Relaxed point defects in YNb3O6 (P6322)

Each is one defect in a periodic cell, named by the atoms that it adds and removes. Nearby atoms may have rearranged, and its site needn't be the most stable one. Unless it was free, the lattice is the bulk crystal's, which may come from another functional.

One Nb vacancy (Nb23O48Y8, net moment 1 μB), relaxed in r2SCAN:
79
Lattice="-10.0974 0 0 5.0487 -8.7446 0 0 0 11.7408" pbc="T T T"
Nb 2.481 -4.439 0.026
Nb -2.561 -4.301 0.026
Nb -10.018 -0.004 0.026
Nb -2.559 -7.358 0.127
Nb 2.481 -7.222 0.127
Nb -4.97 -2.91 0.127
Nb 0 -2.915 0.097
O 0.745 -7.242 1.291
O -1.676 -5.813 1.309
O 0.785 -4.446 1.294
O -6.749 -2.917 1.309
O -1.718 -2.829 1.294
O -9.164 -1.469 1.294
O -4.12 -1.396 1.291
O -6.722 -0.106 1.291
O -1.672 -0.014 1.309
O -4.173 -7.409 1.377
O 3.243 -5.799 1.377
O -4.119 -4.282 1.377
Y -5.049 -5.83 2.716
Y -0.02 -5.834 2.951
Y -7.559 -1.472 2.951
Y -2.518 -1.438 2.951
O -5.839 -7.24 4.526
O -3.432 -5.809 4.526
O -5.875 -4.44 4.526
O -0.781 -7.246 4.567
O 1.598 -5.806 4.56
O -0.825 -4.444 4.559
O -8.36 -2.865 4.559
O -3.303 -2.853 4.56
O -5.956 -1.426 4.567
O -0.912 -1.435 4.559
O -8.393 -0.085 4.56
O -3.36 -0.073 4.567
Nb -5.049 -8.738 5.849
Nb -2.53 -7.286 5.761
Nb 2.528 -7.283 5.761
Nb -7.567 -4.375 5.849
Nb -2.53 -4.376 5.849
Nb -5.047 -2.92 5.761
Nb 0 -2.915 5.772
Nb -5.049 -5.83 5.899
Nb -5.049 0 5.885
Nb -0.004 -5.831 5.969
Nb -7.57 -1.46 5.969
Nb -2.524 -1.453 5.969
O 4.147 -7.297 7.145
O -3.327 -5.877 7.145
O -5.869 -4.315 7.145
O -3.364 -8.669 7.165
O 1.708 -8.658 7.179
O -0.929 -7.308 7.179
O 1.747 -5.869 7.165
O -0.834 -4.298 7.175
O -3.432 -2.951 7.165
O 1.615 -2.946 7.175
O -5.828 -1.523 7.179
O -0.78 -1.501 7.175
Y -2.596 -7.285 8.814
Y 2.562 -7.226 8.814
Y -5.015 -2.978 8.814
Y 0 -2.915 8.786
O -1.684 -8.699 10.454
O 3.396 -8.579 10.489
O -4.068 -7.459 10.493
O 0.881 -7.309 10.454
O -1.841 -5.887 10.489
O 3.147 -5.865 10.493
O 0.799 -4.307 10.46
O -4.129 -4.166 10.493
O -6.603 -3.024 10.489
O -1.605 -2.911 10.46
O -4.246 -1.481 10.454
O 0.806 -1.527 10.46
Nb -0.067 -5.834 11.651
Nb -7.536 -1.514 11.651
Nb -2.494 -1.397 11.651
Nb -5.049 0 11.731
